Relaxed surfaces of CsBi8Nb16Ta28 (Cmmm)

Miller indices refer to the conventional cell with roughly a = 4.8 Å, b = 97.5 Å, c = 4.8 Å. A slab's termination, or an adsorbate's site, needn't be the most stable one. Unless it was free, the lattice is the bulk crystal's, which may come from another functional.

A (131) slab (32 Bi, 4 Cs, 64 Nb and 112 Ta atoms), relaxed in r2SCAN with the first 78 atoms held:
212
Lattice="6.7673 0 0 -1.6921 49.1085 0 0 0 29.5333" pbc="T T F"
Ta 1.692 10.204 12.407
Ta 5.075 10.204 12.407
Bi 0 26.7 12.42
Bi 3.383 26.7 12.42
Nb 5.075 44.446 12.563
Nb 1.691 44.45 12.564
Ta 1.692 13.388 12.738
Ta 5.075 13.388 12.738
Nb 0 30.019 12.765
Nb 3.383 30.019 12.765
Cs 3.383 0.35 13.084
Ta 1.692 16.571 13.068
Ta 5.075 16.571 13.068
Ta 0 33.237 13.099
Ta 3.383 33.237 13.099
Nb 1.692 19.789 13.403
Nb 5.075 19.789 13.403
Ta 0 36.42 13.43
Ta 3.383 36.42 13.43
Nb 0 5.362 13.605
Nb 3.383 5.357 13.604
Bi 1.692 23.108 13.748
Bi 5.075 23.108 13.748
Ta 0 39.604 13.761
Ta 3.383 39.604 13.761
Ta 0 8.393 13.92
Ta 3.383 8.393 13.92
Nb 0 42.819 14.095
Nb 3.383 42.819 14.095
Ta 0 11.606 14.254
Ta 3.383 11.606 14.254
Nb 1.692 28.389 14.296
Nb 5.075 28.389 14.296
Bi 0 46.122 14.438
Bi 3.383 46.122 14.438
Ta 0 14.82 14.588
Ta 3.383 14.82 14.588
Ta 1.692 31.428 14.612
Ta 5.075 31.427 14.612
Ta 0 18.03 14.921
Ta 3.383 18.031 14.921
Ta 1.692 34.638 14.946
Ta 5.075 34.638 14.946
Bi 1.692 3.336 15.095
Bi 5.075 3.336 15.095
Nb 0 21.069 15.237
Nb 3.383 21.069 15.237
Ta 1.692 37.852 15.28
Ta 5.075 37.852 15.28
Nb 1.692 6.639 15.438
Nb 5.075 6.639 15.438
Ta 1.692 41.066 15.614
Ta 5.075 41.065 15.614
Ta 1.692 9.854 15.772
Ta 5.075 9.855 15.772
Bi 0 26.35 15.786
Bi 3.383 26.35 15.786
Nb 1.692 44.096 15.929
Nb 5.075 44.101 15.929
Ta 1.692 13.039 16.103
Ta 5.075 13.039 16.103
Nb 0 29.669 16.13
Nb 3.383 29.669 16.13
Cs 0 0 16.449
Ta 1.692 16.221 16.434
Ta 5.075 16.221 16.434
Ta 0 32.887 16.465
Ta 3.383 32.887 16.465
Nb 1.692 19.44 16.768
Nb 5.075 19.44 16.768
Ta 0 36.07 16.796
Ta 3.383 36.07 16.796
Nb 0 5.008 16.97
Nb 3.384 5.012 16.97
Bi 1.692 22.758 17.113
Bi 5.075 22.758 17.113
Ta 0 39.254 17.126
Ta 3.383 39.254 17.126
Bi 1.661 4.959 7.475
Bi 5.106 4.963 7.473
Nb 0 21.081 8.304
Nb 3.383 21.081 8.305
Ta 0 18.514 8.399
Ta 3.383 18.514 8.399
Bi -0.001 27.769 8.406
Bi 3.386 27.769 8.406
Ta 1.692 35.4 8.51
Ta 5.075 35.403 8.508
Cs -0.003 1.505 8.631
Ta 1.692 38.482 8.787
Ta 5.075 38.483 8.787
Nb 1.809 7.501 8.851
Nb 4.958 7.503 8.852
Ta 1.691 41.494 8.966
Ta 5.075 41.497 8.968
Nb 1.691 44.128 9
Nb 5.075 44.129 9.001
Ta 1.677 10.611 9.325
Ta 5.09 10.611 9.325
Ta 1.692 13.709 9.628
Ta 5.074 13.709 9.628
Nb -0.001 30.441 9.641
Nb 3.383 30.441 9.641
Bi 1.692 23.098 9.746
Bi 5.075 23.098 9.746
Ta 1.692 16.843 9.773
Ta 5.075 16.843 9.773
Ta -0.002 33.625 9.759
Ta 3.385 33.625 9.759
Nb 3.384 5.641 9.903
Nb 0 5.738 9.926
Nb 1.692 19.965 10.098
Nb 5.075 19.965 10.098
Ta 0 36.727 10.146
Ta 3.383 36.727 10.146
Ta 0 39.882 10.457
Ta 3.383 39.882 10.457
Bi 0.001 46.097 10.504
Bi 3.382 46.097 10.504
Ta 0 8.775 10.611
Ta 3.383 8.803 10.638
Nb 0.001 42.992 10.728
Nb 3.382 42.992 10.728
Nb 1.692 28.632 10.762
Nb 5.075 28.632 10.763
Ta 0 11.971 10.961
Ta 3.383 11.975 10.957
Ta 0 15.159 11.24
Ta 3.383 15.16 11.241
Ta 1.691 31.781 11.307
Ta 5.075 31.781 11.308
Bi 1.673 3.836 11.546
Bi 5.094 3.836 11.547
Ta 0 18.325 11.616
Ta 3.383 18.324 11.617
Ta 1.692 34.969 11.585
Ta 5.075 34.969 11.585
Nb 0 21.544 11.785
Nb 3.383 21.543 11.785
Ta 1.691 38.189 11.94
Ta 5.075 38.19 11.939
Nb 1.694 6.958 12.025
Nb 5.073 6.958 12.025
Ta 1.691 41.362 12.295
Ta 5.075 41.362 12.293
Ta 0 8.096 17.238
Ta 3.384 8.096 17.241
Nb -0.003 42.5 17.508
Nb 3.386 42.5 17.508
Ta 0 11.269 17.593
Ta 3.384 11.268 17.594
Nb 1.692 27.915 17.749
Nb 5.075 27.915 17.748
Ta 0 14.489 17.949
Ta 3.384 14.489 17.948
Ta 1.692 31.133 17.917
Ta 5.075 31.134 17.917
Bi 0.019 45.622 17.987
Bi 3.364 45.622 17.987
Ta 0 17.677 18.226
Ta 3.384 17.677 18.225
Ta 1.692 34.299 18.293
Ta 5.075 34.298 18.293
Ta 1.692 37.487 18.572
Ta 5.075 37.483 18.576
Nb 1.691 6.466 18.805
Nb 5.076 6.466 18.805
Nb 0 20.826 18.771
Nb 3.384 20.826 18.771
Ta 1.691 40.683 18.922
Ta 5.076 40.655 18.895
Bi 1.691 3.361 19.03
Bi 5.076 3.361 19.03
Ta 1.691 9.576 19.076
Ta 5.076 9.576 19.076
Ta 1.691 12.731 19.387
Ta 5.076 12.731 19.387
Nb 0 29.494 19.435
Nb 3.384 29.494 19.435
Nb 1.691 43.72 19.607
Nb 5.075 43.817 19.631
Ta 1.693 15.833 19.774
Ta 5.074 15.833 19.774
Bi 0 26.36 19.787
Bi 3.384 26.36 19.787
Ta 0 32.615 19.76
Ta 3.384 32.615 19.76
Nb 1.692 19.017 19.893
Nb 5.076 19.017 19.893
Ta -0.001 35.749 19.906
Ta 3.384 35.749 19.905
Ta 0.015 38.847 20.209
Ta 3.369 38.847 20.209
Nb 0 5.33 20.534
Nb 3.384 5.329 20.532
Ta 0 7.964 20.567
Ta 3.384 7.961 20.565
Ta 0 10.976 20.746
Ta 3.384 10.975 20.746
Nb -0.118 41.957 20.682
Nb 3.501 41.956 20.681
Cs 1.695 47.953 20.902
Ta 0 14.059 21.024
Ta 3.384 14.055 21.025
Bi 1.692 21.689 21.127
Bi 5.073 21.689 21.127
Ta 1.692 30.944 21.134
Ta 5.075 30.944 21.134
Nb 1.691 28.377 21.229
Nb 5.076 28.377 21.229
Bi 0.031 44.499 22.059
Bi 3.353 44.495 22.06

A (001) slab (24 Bi, 3 Cs, 48 Nb and 84 Ta atoms), relaxed in r2SCAN with the first 53 atoms held:
159
Lattice="4.7851 0 0 -2.3925 48.8455 0 0 0 28.3433" pbc="T T F"
Bi 0 3.179 12.975
Nb 2.393 5.039 12.975
Nb 0 6.499 12.975
Ta 2.393 8.086 12.975
Ta 0 9.732 12.975
Ta 2.393 11.317 12.975
Ta 0 12.933 12.975
Ta 2.393 14.548 12.975
Ta 0 16.133 12.975
Ta 2.393 17.776 12.975
Nb 0 19.369 12.975
Nb 2.393 20.831 12.975
Bi 0 22.705 12.975
Bi 2.393 26.141 12.975
Nb 0 28.014 12.975
Nb 2.393 29.477 12.975
Ta 0 31.07 12.975
Ta 2.393 32.713 12.975
Ta 0 34.297 12.975
Ta 2.393 35.913 12.975
Ta 0 37.528 12.975
Ta 2.393 39.114 12.975
Ta 0 40.759 12.975
Nb 2.393 42.347 12.975
Nb 0 43.806 12.975
Bi 2.393 45.667 12.975
Cs 0 0 15.368
Bi 2.393 3.179 15.368
Nb 0 5.035 15.368
Nb 2.393 6.499 15.368
Ta 0 8.087 15.368
Ta 2.393 9.732 15.368
Ta 0 11.317 15.368
Ta 2.393 12.933 15.368
Ta 0 14.549 15.368
Ta 2.393 16.133 15.368
Ta 0 17.776 15.368
Nb 2.393 19.369 15.368
Nb 0 20.831 15.368
Bi 2.393 22.705 15.368
Bi 0 26.14 15.368
Nb 2.393 28.014 15.368
Nb 0 29.477 15.368
Ta 2.393 31.069 15.368
Ta 0 32.713 15.368
Ta 2.393 34.297 15.368
Ta 0 35.913 15.368
Ta 2.393 37.529 15.368
Ta 0 39.114 15.368
Ta 2.393 40.759 15.368
Nb 0 42.347 15.368
Nb 2.393 43.811 15.368
Bi 0 45.667 15.368
Bi 0 21.752 7.145
Bi 2.393 27.093 7.145
Bi 0 4.034 7.179
Bi 2.393 44.812 7.179
Nb 2.393 5.265 8.167
Nb 0 6.784 8.2
Nb 0 19.03 8.21
Nb 2.393 20.563 8.154
Nb 0 28.283 8.154
Nb 2.393 29.816 8.21
Nb 2.393 42.062 8.2
Nb 0 43.581 8.167
Ta 2.393 8.241 8.385
Ta 0 9.859 8.362
Ta 2.393 11.332 8.357
Ta 0 12.923 8.387
Ta 2.393 14.503 8.353
Ta 0 15.975 8.36
Ta 2.393 17.588 8.377
Ta 0 31.257 8.377
Ta 2.393 32.87 8.36
Ta 0 34.343 8.353
Ta 2.393 35.923 8.387
Ta 0 37.513 8.357
Ta 2.393 38.986 8.362
Ta 0 40.605 8.385
Cs 0 0 9.255
Bi 2.393 22.527 10.343
Bi 0 26.319 10.343
Bi 2.393 3.29 10.363
Nb 0 5.016 10.407
Nb 0 20.828 10.414
Nb 2.393 28.018 10.414
Nb 2.393 43.83 10.407
Bi 0 45.555 10.363
Nb 2.393 6.53 10.575
Ta 0 8.138 10.643
Ta 2.393 12.925 10.646
Nb 2.393 19.314 10.574
Nb 0 29.531 10.574
Ta 0 35.921 10.646
Ta 2.393 40.708 10.643
Nb 0 42.316 10.575
Ta 2.393 9.766 10.673
Ta 0 11.33 10.671
Ta 0 14.519 10.674
Ta 2.393 16.081 10.674
Ta 0 17.706 10.651
Ta 2.393 31.14 10.651
Ta 0 32.765 10.674
Ta 2.393 34.326 10.674
Ta 2.393 37.516 10.671
Ta 0 39.08 10.673
Ta 2.393 8.119 17.708
Ta 0 9.749 17.673
Ta 2.393 11.318 17.675
Ta 0 12.916 17.7
Ta 2.393 14.513 17.67
Ta 0 16.077 17.67
Ta 2.393 17.704 17.693
Ta 0 31.142 17.693
Ta 2.393 32.768 17.67
Ta 0 34.332 17.67
Ta 2.393 35.93 17.7
Ta 0 37.528 17.675
Ta 2.393 39.097 17.673
Ta 0 40.727 17.708
Nb 0 6.508 17.765
Nb 0 19.313 17.77
Nb 2.393 29.533 17.77
Nb 2.393 42.337 17.765
Nb 2.393 4.992 17.937
Nb 2.393 20.826 17.929
Nb 0 28.019 17.929
Nb 0 43.853 17.937
Bi 0 3.254 17.965
Bi 0 22.525 18.002
Bi 2.393 26.32 18.002
Bi 2.393 45.592 17.965
Ta 0 8.203 19.952
Ta 2.393 9.83 19.978
Ta 0 11.309 19.982
Ta 2.393 12.91 19.952
Ta 0 14.492 19.986
Ta 2.393 15.969 19.981
Ta 0 17.584 19.965
Ta 2.393 31.261 19.965
Ta 0 32.877 19.981
Ta 2.393 34.353 19.986
Ta 0 35.936 19.952
Ta 2.393 37.536 19.982
Ta 0 39.016 19.978
Ta 2.393 40.642 19.952
Nb 2.393 6.724 20.145
Nb 2.393 19.026 20.132
Nb 0 29.82 20.132
Nb 0 42.121 20.145
Nb 0 5.214 20.165
Nb 0 20.56 20.189
Nb 2.393 28.286 20.189
Nb 2.393 43.632 20.165
Cs 0 0 20.656
Bi 2.393 3.936 21.14
Bi 0 44.909 21.14
Bi 2.393 21.747 21.199
Bi 0 27.098 21.199
